Relaxed structures from a DFT study of the gas-phase ligand exchange BBr3 + Al(CH3)3 → BBr2CH3 + Al(CH3)2Br

They can include metastable forms and fragments. Learned potentials proposed many of the starting structures.

A free molecule (1 B, 2 Br, 1 C and 3 H atoms, singlet), relaxed in ωB97X-D3(BJ):
7
pbc="F F F"
C 0.557 -0.361 0.414
H 0.358 -1.43 0.578
H 1.568 -0.221 0.005
H 0.542 0.125 1.407
B -0.538 0.325 -0.451
Br -0.154 1.889 -1.476
Br -2.332 -0.326 -0.477

The products' complex (1 Al, 1 B, 3 Br, 3 C and 9 H atoms, singlet), relaxed in ωB97X-D3(BJ):
17
pbc="F F F"
Br -1.591 -0.808 3.361
B -1.331 -0.693 1.429
Br 0.562 -1.549 0.953
Br -0.994 1.35 0.914
Al 0.979 0.526 -0.291
C 0.495 0.237 -2.147
H -0.47 -0.285 -2.248
H 0.415 1.194 -2.692
H 1.258 -0.37 -2.665
C -2.435 -1.297 0.489
H -3.402 -0.803 0.678
H -2.19 -1.179 -0.577
H -2.561 -2.371 0.698
C 2.568 1.379 0.418
H 2.652 2.423 0.069
H 2.564 1.392 1.519
H 3.481 0.852 0.091
